Relaxed crystal structures

Pd3Cu13 (Amm2), relaxed in r2SCAN:
{"group": "Amm2", "cell": {"a": 7.295, "b": 7.218, "c": 7.394}, "sites": [["Pd", "2a", 0, 0, 0], ["Pd", "4c", 0.257, 0, 0.2648], ["Cu", "2a", 0, 0, 0.5149], ["Cu", "2b", 0.5, 0, 0.0045], ["Cu", "2b", 0.5, 0, 0.5181], ["Cu", "4c", 0.2527, 0, 0.7557], ["Cu", "4d", 0, 0.2485, 0.7561], ["Cu", "4e", 0.5, 0.2417, 0.7611], ["Cu", "8f", 0.2545, 0.2492, 0.5112]]}

Pd3Cu13 (P4/mmm), relaxed in r2SCAN:
{"group": "P4/mmm", "cell": {"a": 3.657, "c": 14.54}, "sites": [["Pd", "1a", 0, 0, 0], ["Pd", "2g", 0, 0, 0.2544], ["Cu", "1b", 0, 0, 0.5], ["Cu", "1c", 0.5, 0.5, 0], ["Cu", "1d", 0.5, 0.5, 0.5], ["Cu", "2h", 0.5, 0.5, 0.2541], ["Cu", "4i", 0, 0.5, 0.1271], ["Cu", "4i", 0, 0.5, 0.3812]]}

Cu13Al3 (P4/mmm), relaxed in r2SCAN:
{"group": "P4/mmm", "cell": {"a": 3.643, "c": 14.366}, "sites": [["Al", "1a", 0, 0, 0], ["Al", "2g", 0, 0, 0.2536], ["Cu", "1b", 0, 0, 0.5], ["Cu", "1c", 0.5, 0.5, 0], ["Cu", "1d", 0.5, 0.5, 0.5], ["Cu", "2h", 0.5, 0.5, 0.2525], ["Cu", "4i", 0, 0.5, 0.1266], ["Cu", "4i", 0, 0.5, 0.3784]]}

Sc2Cu17 (R-3m), relaxed in r2SCAN:
{"group": "R-3m", "cell": {"a": 8.313, "c": 12.268}, "sites": [["Sc", "6c", 0, 0, 0.3429], ["Cu", "6c", 0, 0, 0.0991], ["Cu", "9d", 0.5, 0, 0.5], ["Cu", "18f", 0.3008, 0, 0], ["Cu", "18h", 0.1654, 0.8346, 0.4863]]}

Sc2Cu17 (P63/mmc), relaxed in r2SCAN:
{"group": "P6_3/mmc", "cell": {"a": 8.314, "c": 8.172}, "sites": [["Sc", "2b", 0, 0, 0.25], ["Sc", "2d", "1/3", "2/3", 0.75], ["Cu", "4f", "1/3", "2/3", 0.1016], ["Cu", "6g", 0.5, 0, 0], ["Cu", "12j", 0.3283, 0.9648, 0.25], ["Cu", "12k", 0.1647, 0.3294, 0.978]]}
